Relaxed surfaces of Rh3Ge2Pb (P21/c)

Miller indices refer to the conventional cell with roughly a = 19.1 Å, b = 5.8 Å, c = 7.4 Å, beta = 98.1°. A slab's termination, or an adsorbate's site, needn't be the most stable one. Unless it was free, the lattice is the bulk crystal's, which may come from another functional.

A (100) slab (16 Ge, 8 Pb and 24 Rh atoms), relaxed in RPBE with the first 32 atoms held:
48
Lattice="5.8552 0 0 0 7.5344 0 0 0 32.6908" pbc="T T F"
Ge 4.117 3.285 10.659
Ge 4.666 7.052 10.659
Rh 2.902 1.122 11.414
Rh 0.026 4.889 11.414
Rh 5.84 1.65 11.657
Rh 2.942 5.417 11.657
Ge 1.776 3.269 12.375
Ge 1.151 7.037 12.375
Ge 4.079 1.848 13.541
Ge 4.704 5.615 13.541
Rh 0.015 3.467 14.259
Rh 2.913 7.235 14.259
Rh 5.83 0.228 14.502
Rh 2.953 3.995 14.502
Ge 1.738 1.832 15.256
Ge 1.19 5.6 15.256
Ge 4.092 0.376 16.438
Ge 4.691 4.143 16.438
Rh 0.002 2.036 17.051
Rh 2.926 5.804 17.051
Rh 3.001 2.497 17.255
Rh 5.782 6.264 17.255
Pb 1.632 0.386 18.706
Pb 1.296 4.153 18.706
Pb 4.518 2.179 19.642
Pb 4.265 5.946 19.642
Rh 0.035 0.196 21.162
Rh 2.893 3.963 21.162
Rh 2.929 0.442 21.285
Rh 5.853 4.209 21.285
Ge 1.306 2.201 21.921
Ge 1.622 5.968 21.921
Pb 4.683 1.004 7.274
Pb 4.1 4.771 7.274
Rh 2.865 2.626 8.719
Rh 0.062 6.393 8.719
Rh 5.819 3.156 8.911
Rh 2.964 6.923 8.911
Ge 1.13 1.005 9.384
Ge 1.798 4.772 9.384
Ge 4.621 0.532 23.299
Ge 4.161 4.3 23.299
Rh 2.894 2.214 23.774
Rh 0.033 5.981 23.774
Rh 5.825 2.609 23.884
Rh 2.958 6.376 23.884
Pb 1.235 0.522 25.372
Pb 1.692 4.289 25.372

A (100) slab with H added as an adsorbate (16 Ge, 1 H, 8 Pb and 24 Rh atoms), relaxed in RPBE with the first 40 atoms held:
49
Lattice="5.8552 0 0 0 7.5344 0 0 0 32.6908" pbc="T T F"
Pb 4.683 1.004 6.024
Pb 4.1 4.771 6.024
Rh 2.865 2.626 7.469
Rh 0.062 6.393 7.469
Rh 5.819 3.156 7.661
Rh 2.964 6.923 7.661
Ge 1.13 1.005 8.134
Ge 1.798 4.772 8.134
Ge 4.117 3.285 9.409
Ge 4.666 7.052 9.409
Rh 2.902 1.122 10.164
Rh 0.026 4.889 10.164
Rh 5.84 1.65 10.407
Rh 2.942 5.417 10.407
Ge 1.776 3.269 11.125
Ge 1.151 7.037 11.125
Ge 4.079 1.848 12.291
Ge 4.704 5.615 12.291
Rh 0.015 3.467 13.009
Rh 2.913 7.235 13.009
Rh 5.83 0.228 13.252
Rh 2.953 3.995 13.252
Ge 1.738 1.832 14.006
Ge 1.19 5.6 14.006
Ge 4.092 0.376 15.188
Ge 4.691 4.143 15.188
Rh 0.002 2.036 15.801
Rh 2.926 5.804 15.801
Rh 3.001 2.497 16.005
Rh 5.782 6.264 16.005
Pb 1.632 0.386 17.456
Pb 1.296 4.153 17.456
Pb 4.518 2.179 18.392
Pb 4.265 5.946 18.392
Rh 0.035 0.196 19.912
Rh 2.893 3.963 19.912
Rh 2.929 0.442 20.035
Rh 5.853 4.209 20.035
Ge 1.306 2.201 20.671
Ge 1.622 5.968 20.671
Ge 4.587 0.476 21.997
Ge 4.199 4.328 21.994
Rh 0.044 5.997 22.535
Rh 2.934 2.245 22.586
Rh 5.785 2.556 22.713
Rh 2.942 6.335 22.651
H 4.306 2.389 23.729
Pb 1.255 0.502 24.168
Pb 1.655 4.299 24.159

A (100) slab with H added as an adsorbate (16 Ge, 1 H, 8 Pb and 24 Rh atoms), relaxed in RPBE with the first 40 atoms held:
49
Lattice="5.8552 0 0 0 7.5344 0 0 0 32.6908" pbc="T T F"
Pb 1.235 0.522 6.069
Pb 1.692 4.289 6.069
Rh 5.825 2.609 7.557
Rh 2.958 6.376 7.557
Rh 2.894 2.214 7.667
Rh 0.033 5.981 7.667
Ge 4.621 0.532 8.142
Ge 4.161 4.3 8.142
Ge 1.306 2.201 9.52
Ge 1.622 5.968 9.52
Rh 2.929 0.442 10.156
Rh 5.853 4.209 10.156
Rh 0.035 0.196 10.279
Rh 2.893 3.963 10.279
Pb 4.518 2.179 11.799
Pb 4.265 5.946 11.799
Pb 1.632 0.386 12.735
Pb 1.296 4.153 12.735
Rh 3.001 2.497 14.186
Rh 5.782 6.264 14.186
Rh 0.002 2.036 14.39
Rh 2.926 5.804 14.39
Ge 4.092 0.376 15.002
Ge 4.691 4.143 15.002
Ge 1.738 1.832 16.184
Ge 1.19 5.6 16.184
Rh 5.83 0.228 16.939
Rh 2.953 3.995 16.939
Rh 0.015 3.467 17.182
Rh 2.913 7.235 17.182
Ge 4.079 1.848 17.9
Ge 4.704 5.615 17.9
Ge 1.776 3.269 19.066
Ge 1.151 7.037 19.066
Rh 5.84 1.65 19.784
Rh 2.942 5.417 19.784
Rh 2.902 1.122 20.027
Rh 0.026 4.889 20.027
Ge 4.117 3.285 20.781
Ge 4.666 7.052 20.781
Ge 1.161 0.979 22.007
Ge 1.784 4.812 21.995
Rh 2.969 6.913 22.536
Rh 0.017 3.12 22.566
Rh 0.062 6.419 22.73
Rh 2.827 2.659 22.81
H 1.309 2.951 23.771
Pb 4.674 0.987 24.192
Pb 4.115 4.788 24.169

A (100) slab with H added as an adsorbate (16 Ge, 1 H, 8 Pb and 24 Rh atoms), relaxed in RPBE with the first 40 atoms held:
49
Lattice="5.8552 0 0 0 7.5344 0 0 0 32.6908" pbc="T T F"
Pb 1.235 0.522 6.069
Pb 1.692 4.289 6.069
Rh 5.825 2.609 7.557
Rh 2.958 6.376 7.557
Rh 2.894 2.214 7.667
Rh 0.033 5.981 7.667
Ge 4.621 0.532 8.142
Ge 4.161 4.3 8.142
Ge 1.306 2.201 9.52
Ge 1.622 5.968 9.52
Rh 2.929 0.442 10.156
Rh 5.853 4.209 10.156
Rh 0.035 0.196 10.279
Rh 2.893 3.963 10.279
Pb 4.518 2.179 11.799
Pb 4.265 5.946 11.799
Pb 1.632 0.386 12.735
Pb 1.296 4.153 12.735
Rh 3.001 2.497 14.186
Rh 5.782 6.264 14.186
Rh 0.002 2.036 14.39
Rh 2.926 5.804 14.39
Ge 4.092 0.376 15.002
Ge 4.691 4.143 15.002
Ge 1.738 1.832 16.184
Ge 1.19 5.6 16.184
Rh 5.83 0.228 16.939
Rh 2.953 3.995 16.939
Rh 0.015 3.467 17.182
Rh 2.913 7.235 17.182
Ge 4.079 1.848 17.9
Ge 4.704 5.615 17.9
Ge 1.776 3.269 19.066
Ge 1.151 7.037 19.066
Rh 5.84 1.65 19.784
Rh 2.942 5.417 19.784
Rh 2.902 1.122 20.027
Rh 0.026 4.889 20.027
Ge 4.117 3.285 20.781
Ge 4.666 7.052 20.781
Ge 1.12 1.048 22.035
Ge 1.775 4.785 22.047
Rh 5.822 3.178 22.522
Rh 2.879 6.919 22.554
Rh 2.868 2.671 22.728
Rh 0.03 6.429 22.755
H 2.522 6.821 24.118
Pb 4.702 1.033 24.197
Pb 4.138 4.731 24.261

A (100) slab with CH3 added as an adsorbate (1 C, 16 Ge, 3 H, 8 Pb and 24 Rh atoms), relaxed in RPBE with the first 40 atoms held:
52
Lattice="5.8552 0 0 0 7.5344 0 0 0 32.6908" pbc="T T F"
Pb 4.683 1.004 6.024
Pb 4.1 4.771 6.024
Rh 2.865 2.626 7.469
Rh 0.062 6.393 7.469
Rh 5.819 3.156 7.661
Rh 2.964 6.923 7.661
Ge 1.13 1.005 8.134
Ge 1.798 4.772 8.134
Ge 4.117 3.285 9.409
Ge 4.666 7.052 9.409
Rh 2.902 1.122 10.164
Rh 0.026 4.889 10.164
Rh 5.84 1.65 10.407
Rh 2.942 5.417 10.407
Ge 1.776 3.269 11.125
Ge 1.151 7.037 11.125
Ge 4.079 1.848 12.291
Ge 4.704 5.615 12.291
Rh 0.015 3.467 13.009
Rh 2.913 7.235 13.009
Rh 5.83 0.228 13.252
Rh 2.953 3.995 13.252
Ge 1.738 1.832 14.006
Ge 1.19 5.6 14.006
Ge 4.092 0.376 15.188
Ge 4.691 4.143 15.188
Rh 0.002 2.036 15.801
Rh 2.926 5.804 15.801
Rh 3.001 2.497 16.005
Rh 5.782 6.264 16.005
Pb 1.632 0.386 17.456
Pb 1.296 4.153 17.456
Pb 4.518 2.179 18.392
Pb 4.265 5.946 18.392
Rh 0.035 0.196 19.912
Rh 2.893 3.963 19.912
Rh 2.929 0.442 20.035
Rh 5.853 4.209 20.035
Ge 1.306 2.201 20.671
Ge 1.622 5.968 20.671
Ge 4.605 0.49 22.054
Ge 4.194 4.245 22.05
Rh 2.893 2.2 22.535
Rh 0.042 5.947 22.537
Rh 5.842 2.546 22.645
Rh 2.971 6.3 22.638
Pb 1.277 0.478 24.093
Pb 1.68 4.253 24.173
C 1.145 0.429 26.407
H 0.089 0.313 26.674
H 1.545 1.374 26.791
H 1.736 7.113 26.764

A (100) slab with CH3 added as an adsorbate (1 C, 16 Ge, 3 H, 8 Pb and 24 Rh atoms), relaxed in RPBE with the first 40 atoms held:
52
Lattice="5.8552 0 0 0 7.5344 0 0 0 32.6908" pbc="T T F"
Pb 1.235 0.522 6.069
Pb 1.692 4.289 6.069
Rh 5.825 2.609 7.557
Rh 2.958 6.376 7.557
Rh 2.894 2.214 7.667
Rh 0.033 5.981 7.667
Ge 4.621 0.532 8.142
Ge 4.161 4.3 8.142
Ge 1.306 2.201 9.52
Ge 1.622 5.968 9.52
Rh 2.929 0.442 10.156
Rh 5.853 4.209 10.156
Rh 0.035 0.196 10.279
Rh 2.893 3.963 10.279
Pb 4.518 2.179 11.799
Pb 4.265 5.946 11.799
Pb 1.632 0.386 12.735
Pb 1.296 4.153 12.735
Rh 3.001 2.497 14.186
Rh 5.782 6.264 14.186
Rh 0.002 2.036 14.39
Rh 2.926 5.804 14.39
Ge 4.092 0.376 15.002
Ge 4.691 4.143 15.002
Ge 1.738 1.832 16.184
Ge 1.19 5.6 16.184
Rh 5.83 0.228 16.939
Rh 2.953 3.995 16.939
Rh 0.015 3.467 17.182
Rh 2.913 7.235 17.182
Ge 4.079 1.848 17.9
Ge 4.704 5.615 17.9
Ge 1.776 3.269 19.066
Ge 1.151 7.037 19.066
Rh 5.84 1.65 19.784
Rh 2.942 5.417 19.784
Rh 2.902 1.122 20.027
Rh 0.026 4.889 20.027
Ge 4.117 3.285 20.781
Ge 4.666 7.052 20.781
Ge 1.159 1.07 22.057
Ge 1.779 4.83 22.065
Rh 2.971 6.955 22.545
Rh 5.816 3.212 22.552
Rh 0.063 6.472 22.733
Rh 2.859 2.711 22.758
Pb 4.655 1.064 24.117
Pb 4.119 4.828 24.226
C 4.969 1.056 26.411
H 0.18 1.232 26.593
H 4.663 0.075 26.792
H 4.358 1.855 26.846
